Relaxed point defects in Hg2CuITe2 (Cmc21)

Each is one defect in a periodic cell, named by the atoms that it adds and removes. Nearby atoms may have rearranged, and its site needn't be the most stable one. Unless it was free, the lattice is the bulk crystal's, which may come from another functional.

One interstitial H atom (Cu8HHg16I8Te16, charge +1), loosely relaxed in r2SCAN+rVV10:
49
Lattice="0 -7.7054 7.3486 0 -7.7054 -7.3486 13.7347 0 0" pbc="T T T"
I 13.704 -8.965 -4.702
I 6.832 -5.104 -4.641
Te 8.862 -9.16 -4.475
Te 1.977 -5.37 -4.515
Te 11.697 -5.318 -4.499
Te 4.802 -9.206 -4.354
Cu 6.871 -10.451 -3.554
Cu 13.69 -6.615 -3.585
Hg 2.504 -10.502 -3.528
Hg 11.046 -10.511 -3.49
Hg 4.229 -6.597 -3.513
Hg 9.506 -6.65 -3.493
I 0.009 -14.199 -0.995
I 6.881 -10.299 -0.954
I 0.019 -6.44 -0.977
Te 4.82 -13.842 -0.947
I 6.84 -2.615 -0.945
Te 8.853 -13.939 -0.834
Te 1.998 -10.1 -0.819
Te 11.722 -10.102 -0.817
Te 4.903 -6.294 -0.823
Te 8.892 -6.251 -0.806
Te 2.288 -2.353 -0.84
Te 11.63 -2.405 -0.838
H 0.539 -2.622 -0.399
Cu 13.717 -1.167 -0.015
Cu 6.837 -12.675 0.104
Hg 4.236 -8.81 0.135
Cu 13.731 -8.814 0.088
Hg 2.713 -4.979 0.148
Cu 6.878 -4.991 0.123
Hg 2.597 -12.627 0.154
Hg 11.032 -12.596 0.175
Hg 9.528 -8.766 0.169
Hg 11.101 -4.948 0.185
Hg 9.49 -0.994 0.212
Hg 4.602 -0.779 0.386
I 13.702 -8.975 2.696
I 6.844 -5.11 2.724
Te 1.948 -5.299 2.797
Te 4.807 -9.194 2.858
Te 8.835 -9.163 2.853
Te 11.7 -5.312 2.877
Hg 2.523 -10.51 3.668
Hg 4.163 -6.652 3.704
Cu 13.707 -6.61 3.743
Hg 11.026 -10.518 3.798
Cu 6.828 -10.434 3.794
Hg 9.499 -6.661 3.825

One interstitial H atom (Cu8HHg16I8Te16, charge -1), loosely relaxed in r2SCAN+rVV10:
49
Lattice="0 -7.7054 7.3486 0 -7.7054 -7.3486 13.7347 0 0" pbc="T T T"
I 13.719 -8.949 -4.737
I 6.836 -5.149 -4.722
Te 11.643 -5.331 -4.587
Te 4.888 -9.164 -4.516
Te 8.932 -9.194 -4.506
Te 1.996 -5.282 -4.548
Hg 2.767 -10.716 -3.677
Cu 13.685 -6.57 -3.683
Cu 6.91 -10.467 -3.619
Hg 4.122 -6.684 -3.513
Hg 9.486 -6.65 -3.508
Hg 11.123 -10.45 -3.361
Te 1.764 -10.295 -1.109
I 13.652 -6.392 -1.077
I 13.672 -14.182 -1.017
I 6.884 -10.302 -1.018
I 6.833 -2.665 -1.005
Te 8.9 -13.986 -0.86
Te 4.848 -13.928 -0.927
Te 11.68 -2.492 -0.885
Te 2.038 -2.273 -0.862
Te 4.851 -6.431 -0.838
Te 8.851 -6.31 -0.821
Te 11.847 -9.99 -0.736
Cu 6.879 -12.688 0.001
Hg 11.058 -12.515 0.034
Hg 2.844 -4.75 -0.023
Cu 13.64 -1.146 0.01
Hg 2.686 -12.551 0.119
Hg 9.469 -8.891 0.082
Cu 6.815 -5.052 0.063
Hg 11.027 -4.968 0.186
Hg 4.305 -1.004 0.152
Hg 9.602 -1.048 0.175
Hg 3.407 -8.525 0.341
Cu 0.743 -8.324 0.468
H 2 -7.583 1.212
Te 2.012 -5.443 2.642
Te 4.858 -9.249 2.661
I 6.835 -5.132 2.666
Te 8.792 -9.165 2.807
I 13.536 -9.044 2.805
Te 11.701 -5.258 2.874
Cu 6.822 -10.498 3.742
Hg 4.189 -6.784 3.748
Cu 13.699 -6.602 3.724
Hg 2.702 -10.485 3.826
Hg 10.971 -10.537 3.772
Hg 9.531 -6.686 3.782

One interstitial H atom (Cu8HHg16I8Te16, atomic moments summing to 0.7 μB), loosely relaxed in r2SCAN+rVV10:
49
Lattice="0 -7.7054 7.3486 0 -7.7054 -7.3486 13.7347 0 0" pbc="T T T"
I 0.005 -8.939 -4.7
I 6.827 -5.123 -4.697
Te 4.905 -9.17 -4.529
Te 8.932 -9.182 -4.474
Te 2.001 -5.278 -4.512
Te 11.661 -5.278 -4.53
Hg 2.739 -10.677 -3.804
Cu 13.692 -6.553 -3.671
Cu 6.907 -10.459 -3.58
Hg 4.154 -6.691 -3.536
Hg 9.486 -6.629 -3.521
Hg 11.192 -10.4 -3.419
Te 1.916 -10.401 -1.131
I 13.663 -6.382 -1.071
I 13.704 -14.164 -0.993
I 6.959 -10.276 -0.987
I 6.828 -2.656 -1.032
Te 4.907 -13.95 -0.892
Te 8.959 -13.91 -0.81
Te 4.826 -6.394 -0.842
Te 8.869 -6.263 -0.828
Te 11.694 -2.434 -0.848
Te 2.02 -2.31 -0.83
Te 11.893 -9.935 -0.733
Cu 6.906 -12.655 0.032
Cu 6.814 -5.038 0.048
Hg 2.727 -4.831 -0.002
Hg 11.146 -12.479 0.101
Hg 9.536 -8.786 0.145
Hg 4.315 -1.064 0.106
Cu 13.675 -1.12 0.052
Hg 2.696 -12.707 0.17
Cu 0.414 -8.663 0.221
Hg 3.552 -8.618 0.23
Hg 11.016 -4.902 0.222
Hg 9.624 -0.98 0.222
H 1.733 -7.96 0.846
Te 4.792 -9.178 2.689
Te 1.982 -5.454 2.682
I 6.838 -5.112 2.659
Te 8.783 -9.128 2.823
I 13.573 -9.02 2.796
Te 11.693 -5.254 2.906
Cu 6.778 -10.455 3.703
Hg 2.656 -10.465 3.84
Hg 10.931 -10.509 3.838
Hg 4.208 -6.687 3.793
Hg 9.504 -6.657 3.831
Cu 13.687 -6.602 3.753
